Relaxed structures from a DFT study of the Σ43 (761)[-111] symmetric tilt grain boundary in fcc Rh

They can include metastable forms and reference structures, such as a clean host or a free molecule. Learned potentials proposed many of the starting structures, and made any amorphous part.

The cleaved cell (Rh116, net moment 0.7 μB), relaxed in r2SCAN:
116
Lattice="6.5829 0 0 2.1943 10.1745 0 0 0 37.2525" pbc="T T F"
Rh 4.417 7.594 6.89
Rh 6.6 6.08 7.085
Rh 2.203 4.542 7.257
Rh 4.399 2.982 7.446
Rh 6.591 1.428 7.646
Rh 4.37 10.042 7.821
Rh 6.578 8.519 8.025
Rh 2.202 7.005 8.178
Rh 4.395 5.439 8.355
Rh 6.597 3.899 8.534
Rh 2.205 2.353 8.709
Rh 4.385 0.818 8.928
Rh 2.172 9.464 9.156
Rh 4.374 7.937 9.434
Rh 6.588 6.402 9.642
Rh 2.2 4.874 9.825
Rh 4.393 3.335 10.001
Rh 6.581 1.789 10.198
Rh 2.197 0.263 10.416
Rh 6.591 8.902 10.662
Rh 2.204 7.368 10.874
Rh 4.391 5.822 11.073
Rh 6.587 4.284 11.246
Rh 2.197 2.739 11.419
Rh 4.388 1.194 11.629
Rh 2.187 9.832 11.87
Rh 4.387 8.293 12.083
Rh 6.587 6.754 12.279
Rh 2.203 5.213 12.465
Rh 4.402 3.672 12.635
Rh 6.586 2.132 12.825
Rh 2.19 0.591 13.036
Rh 6.57 9.223 13.311
Rh 2.193 7.698 13.531
Rh 4.394 6.164 13.723
Rh 6.599 4.627 13.89
Rh 2.207 3.083 14.056
Rh 4.395 1.538 14.25
Rh 8.769 10.166 14.527
Rh 4.385 8.641 14.772
Rh 6.588 7.109 14.985
Rh 2.21 5.579 15.149
Rh 4.41 4.037 15.298
Rh 6.588 2.475 15.477
Rh 2.183 0.937 15.669
Rh 6.565 9.566 15.997
Rh 2.192 8.06 16.226
Rh 4.396 6.528 16.407
Rh 6.601 4.994 16.553
Rh 2.208 3.441 16.68
Rh 4.411 1.88 16.85
Rh 6.567 0.332 17.249
Rh 4.371 8.975 17.51
Rh 6.589 7.464 17.693
Rh 2.211 5.966 17.847
Rh 4.404 4.405 17.946
Rh 6.601 2.83 18.063
Rh 2.24 1.288 18.202
Rh 6.549 9.868 18.759
Rh 2.196 8.428 19.021
Rh 6.599 5.343 19.25
Rh 4.399 6.886 19.172
Rh 2.204 3.775 19.297
Rh 4.386 2.208 19.378
Rh 6.142 0.429 20.552
Rh 1.965 1.491 20.622
Rh 6.562 3.072 20.605
Rh 4.393 4.629 20.6
Rh 2.19 6.211 20.592
Rh 6.587 7.814 20.582
Rh 4.35 9.165 20.551
Rh 4.395 2.244 21.834
Rh 2.209 3.807 21.898
Rh 6.602 5.367 21.928
Rh 4.4 6.924 21.975
Rh 2.199 8.474 22.121
Rh 6.539 9.892 22.359
Rh 2.259 1.336 23.022
Rh 6.614 2.879 23.141
Rh 4.406 4.453 23.246
Rh 2.215 6.013 23.332
Rh 6.589 7.507 23.471
Rh 4.367 9.012 23.644
Rh 6.558 0.371 23.919
Rh 4.422 1.936 24.362
Rh 2.213 3.49 24.527
Rh 6.606 5.041 24.637
Rh 4.402 6.579 24.77
Rh 2.197 8.116 24.944
Rh 6.566 9.623 25.159
Rh 2.194 1.002 25.535
Rh 6.599 2.54 25.714
Rh 4.413 4.102 25.893
Rh 2.213 5.652 26.009
Rh 6.589 7.181 26.152
Rh 4.39 8.719 26.373
Rh 6.579 0.074 26.616
Rh 4.409 1.623 26.941
Rh 2.217 3.151 27.134
Rh 6.61 4.696 27.285
Rh 4.402 6.237 27.429
Rh 2.198 7.762 27.601
Rh 6.557 9.286 27.819
Rh 2.176 0.647 28.208
Rh 6.598 2.179 28.408
Rh 4.423 3.72 28.603
Rh 2.223 5.264 28.729
Rh 6.596 6.807 28.876
Rh 4.394 8.361 29.073
Rh 2.181 9.878 29.24
Rh 4.376 1.222 29.513
Rh 2.228 2.803 29.683
Rh 6.614 4.369 29.844
Rh 4.406 5.921 30.005
Rh 2.21 7.444 30.161
Rh 6.604 8.942 30.363

The cleaved cell (Rh116, net moment 1.1 μB), relaxed in r2SCAN:
116
Lattice="6.5829 0 0 2.1943 10.1745 0 0 0 37.2525" pbc="T T F"
Rh 4.377 0.49 6.796
Rh 4.434 7.611 7.176
Rh 6.601 6.085 7.384
Rh 2.201 4.535 7.556
Rh 4.358 2.936 7.711
Rh 6.572 1.373 7.913
Rh 4.382 10.07 8.09
Rh 6.626 8.534 8.279
Rh 2.215 7.005 8.472
Rh 4.401 5.428 8.637
Rh 6.582 3.89 8.825
Rh 2.173 2.363 9.017
Rh 4.385 0.828 9.319
Rh 2.198 9.459 9.472
Rh 4.386 7.949 9.727
Rh 6.588 6.405 9.931
Rh 2.203 4.874 10.119
Rh 4.406 3.346 10.316
Rh 6.589 1.795 10.513
Rh 2.192 0.261 10.733
Rh 6.582 8.89 10.978
Rh 2.207 7.367 11.166
Rh 4.395 5.82 11.36
Rh 6.592 4.276 11.555
Rh 2.199 2.737 11.712
Rh 4.388 1.195 11.936
Rh 2.19 9.829 12.169
Rh 4.389 8.29 12.388
Rh 6.593 6.75 12.574
Rh 2.203 5.212 12.764
Rh 4.403 3.673 12.945
Rh 6.586 2.13 13.14
Rh 2.194 0.593 13.352
Rh 6.572 9.224 13.62
Rh 2.197 7.698 13.829
Rh 4.398 6.164 14.023
Rh 6.604 4.628 14.197
Rh 2.21 3.081 14.359
Rh 4.395 1.537 14.571
Rh 8.77 10.165 14.828
Rh 4.383 8.637 15.079
Rh 6.59 7.107 15.289
Rh 2.212 5.577 15.449
Rh 4.412 4.035 15.598
Rh 6.589 2.471 15.781
Rh 2.183 0.935 15.973
Rh 6.568 9.563 16.299
Rh 2.192 8.056 16.531
Rh 4.396 6.525 16.711
Rh 6.603 4.993 16.857
Rh 2.21 3.44 16.987
Rh 4.415 1.878 17.163
Rh 6.569 0.328 17.553
Rh 4.371 8.971 17.817
Rh 6.592 7.461 18
Rh 2.211 5.96 18.151
Rh 4.405 4.405 18.252
Rh 6.602 2.829 18.367
Rh 2.24 1.285 18.503
Rh 6.548 9.865 19.064
Rh 2.197 8.427 19.334
Rh 4.399 6.883 19.481
Rh 2.202 3.769 19.601
Rh 6.596 5.334 19.555
Rh 4.383 2.207 19.678
Rh 6.112 0.416 20.879
Rh 1.939 1.47 20.916
Rh 6.553 3.058 20.912
Rh 4.391 4.618 20.907
Rh 2.188 6.197 20.899
Rh 6.591 7.809 20.894
Rh 4.355 9.151 20.872
Rh 4.386 2.217 22.132
Rh 2.206 3.782 22.198
Rh 6.6 5.348 22.233
Rh 4.404 6.906 22.285
Rh 2.207 8.447 22.429
Rh 6.556 9.875 22.729
Rh 2.253 1.306 23.316
Rh 6.607 2.847 23.448
Rh 4.405 4.424 23.547
Rh 2.211 5.98 23.634
Rh 6.588 7.472 23.787
Rh 4.367 8.983 23.968
Rh 6.567 0.347 24.252
Rh 4.42 1.898 24.667
Rh 2.214 3.453 24.825
Rh 6.602 5.008 24.942
Rh 4.399 6.547 25.081
Rh 2.196 8.083 25.242
Rh 6.566 9.589 25.468
Rh 2.19 0.966 25.827
Rh 6.593 2.511 26.032
Rh 4.411 4.069 26.189
Rh 2.213 5.613 26.306
Rh 6.601 7.151 26.469
Rh 4.394 8.685 26.688
Rh 6.572 0.036 26.932
Rh 4.394 1.57 27.25
Rh 2.215 3.115 27.435
Rh 6.607 4.659 27.584
Rh 4.406 6.191 27.728
Rh 2.185 7.723 27.91
Rh 6.557 9.244 28.199
Rh 2.192 0.604 28.503
Rh 6.6 2.132 28.731
Rh 4.419 3.677 28.9
Rh 2.216 5.224 29.028
Rh 6.602 6.796 29.176
Rh 4.388 8.31 29.326
Rh 2.171 9.822 29.53
Rh 4.398 1.194 29.787
Rh 2.217 2.773 29.986
Rh 6.604 4.348 30.146
Rh 4.417 5.885 30.287
Rh 2.23 7.39 30.456
